Relaxed crystal structures

Al2O3 (Cmcm), relaxed in r2SCAN0:
{"group": "Cmcm", "cell": {"a": 2.63, "b": 8.784, "c": 6.925}, "sites": [["Al", "4a", 0, 0, 0], ["Al", "4c", 0, 0.2455, 0.25], ["O", "4c", 0, 0.8933, 0.25], ["O", "8f", 0, 0.3655, 0.5783]]}

CsAlO2 (Cmce), relaxed in r2SCAN0:
{"group": "Cmce", "cell": {"a": 5.755, "b": 12.575, "c": 8.093}, "sites": [["Cs", "8f", 0, 0.3344, 0.0698], ["Al", "8f", 0, 0.0405, 0.1413], ["O", "8f", 0, 0.0927, 0.9364], ["O", "8e", 0.25, 0.0733, 0.25]]}

CsAlO2 (I4/mmm), relaxed in r2SCAN0:
{"group": "I4/mmm", "cell": {"a": 10.007, "c": 5.655}, "sites": [["Cs", "8j", 0.1879, 0.5, 0], ["Al", "8h", 0.1721, 0.1721, 0], ["O", "8i", 0.2093, 0, 0], ["O", "8f", 0.25, 0.25, 0.25]]}

CsAlO2 (P2/m), relaxed in r2SCAN0:
{"group": "P2/m", "cell": {"a": 5.916, "b": 5.718, "c": 8.267, "beta": 98.12}, "sites": [["Cs", "2n", 0.7485, 0.5, 0.1287], ["Cs", "2m", 0.7116, 0, 0.385], ["Al", "2m", 0.1248, 0, 0.14], ["Al", "2n", 0.2298, 0.5, 0.3799], ["O", "2m", 0.8226, 0, 0.0653], ["O", "4o", 0.2049, 0.2491, 0.2551], ["O", "1f", 0, 0.5, 0.5], ["O", "1h", 0.5, 0.5, 0.5]]}

Cs4Al2O4(O2) (C2/m), relaxed in r2SCAN0:
{"group": "C2/m", "cell": {"a": 8.772, "b": 5.862, "c": 10.053, "beta": 96.6}, "sites": [["Cs", "4i", 0.5189, 0, 0.2002], ["Cs", "4i", 0.1765, 0, 0.4032], ["Al", "4i", 0.1423, 0, -0.0016], ["O", "4i", 0.0182, 0, 0.1273], ["O", "4e", 0.25, 0.25, 0], ["O", "4h", 0, 0.3753, 0.5]]}

Cs4Al2O4(O2) (C2/m), relaxed in r2SCAN0:
{"group": "C2/m", "cell": {"a": 22.047, "b": 5.791, "c": 8.013, "beta": 99.56}, "sites": [["Cs", "4i", 0.0935, 0, 0.4708], ["Cs", "4i", 0.1883, 0, 0.9801], ["Cs", "4i", 0.2971, 0, 0.426], ["Cs", "4i", 0.4015, 0, 0.8843], ["Al", "4i", 0.024, 0, 0.8697], ["Al", "4i", 0.4755, 0, 0.347], ["O", "4i", 0.0533, 0, 0.0905], ["O", "4i", 0.4467, 0, 0.5423], ["O", "8j", 0.0437, 0.2473, 0.7671], ["O", "8j", 0.2289, 0.3733, 0.2458]]}

Cs6Al4O8(O2) (Imm2), relaxed in r2SCAN:
{"group": "Imm2", "cell": {"a": 17.733, "b": 5.8, "c": 8.203}, "sites": [["Cs", "4c", 0.1362, 0, 0.43], ["Cs", "4c", 0.3601, 0, 0.5807], ["Cs", "2a", 0, 0, 1.0303], ["Cs", "2b", 0, 0.5, 0.5583], ["Al", "4c", 0.2203, 0, 0.8662], ["Al", "4c", 0.2788, 0, 0.147], ["O", "4c", 0.1832, 0, 0.0698], ["O", "4c", 0.3155, 0, 0.9446], ["O", "8e", 0.1986, 0.2492, 0.7551], ["O", "4d", 0, 0.3714, 0.2443]]}

Cs4Al2O4(O2) (P2/m), relaxed in r2SCAN:
{"group": "P2/m", "cell": {"a": 10.342, "b": 5.876, "c": 8.465, "beta": 97}, "sites": [["Cs", "2m", 0.2036, 0, 0.5633], ["Cs", "2n", 0.1966, 0.5, 0.9859], ["Cs", "2m", 0.3869, 0, 0.1757], ["Cs", "2n", 0.4111, 0.5, 0.6741], ["Al", "2m", 0.0347, 0, 0.1477], ["Al", "2n", 0.0386, 0.5, 0.3643], ["O", "2m", 0.1195, 0, 0.9736], ["O", "2n", 0.1188, 0.5, 0.5653], ["O", "4o", 0.067, 0.2494, 0.2602], ["O", "2j", 0.5, 0.3732, 0], ["O", "2l", 0.5, 0.1259, 0.5]]}

Cs4Al2O4(O2) (P-1), relaxed in r2SCAN:
{"group": "P-1", "cell": {"a": 11.195, "b": 5.767, "c": 8.125, "alpha": 90.96, "beta": 97.84, "gamma": 88.79}, "sites": [["Cs", "2i", 0.1872, -0.0119, 0.5919], ["Cs", "2i", 0.1857, 0.4995, 0.9748], ["Cs", "2i", 0.3821, 0.018, 0.1721], ["Cs", "2i", 0.4056, 0.4654, 0.6617], ["Al", "2i", 0.0452, -0.0022, 0.1498], ["Al", "2i", 0.0473, 0.4985, 0.3682], ["O", "2i", 0.1063, -0.0069, 0.9565], ["O", "2i", 0.1058, 0.4992, 0.5852], ["O", "2i", 0.0871, 0.2463, 0.2663], ["O", "2i", 0.0804, 0.7471, 0.2649], ["O", "2i", 0.5328, 0.3892, 0.9844], ["O", "2i", 0.5464, 0.0789, 0.4754]]}

Al2WO6 (P6/mcc), relaxed in r2SCAN0:
{"group": "P6/mcc", "cell": {"a": 8.515, "c": 12.077}, "sites": [["W", "6f", 0.5, 0, 0.25], ["Al", "12l", 0.6708, 0.1246, 0], ["O", "12l", 0.4554, 0.1226, 0], ["O", "24m", 0.6819, 0.1273, 0.1581]]}

Cs4Al2O4(O2) (C2), relaxed in r2SCAN0:
{"group": "C2", "cell": {"a": 22.462, "b": 5.749, "c": 8.078, "beta": 102.52}, "sites": [["Cs", "4c", 0.0931, -0.0067, 0.4911], ["Cs", "4c", 0.1883, 0.0154, 0.9907], ["Cs", "4c", 0.2967, 0.9945, 0.431], ["Cs", "4c", 0.4045, 0.003, 0.8776], ["Al", "4c", 0.0231, -0.0014, 0.8728], ["Al", "4c", 0.4761, -0.0034, 0.3446], ["O", "4c", 0.0532, -0.0005, 0.0959], ["O", "4c", 0.447, -0.0042, 0.5332], ["O", "4c", 0.0432, 0.2457, 0.7742], ["O", "4c", 0.0417, 0.7493, 0.7736], ["O", "4c", 0.2566, 0.4179, 0.2863], ["O", "4c", 0.2266, 0.6311, 0.2118]]}
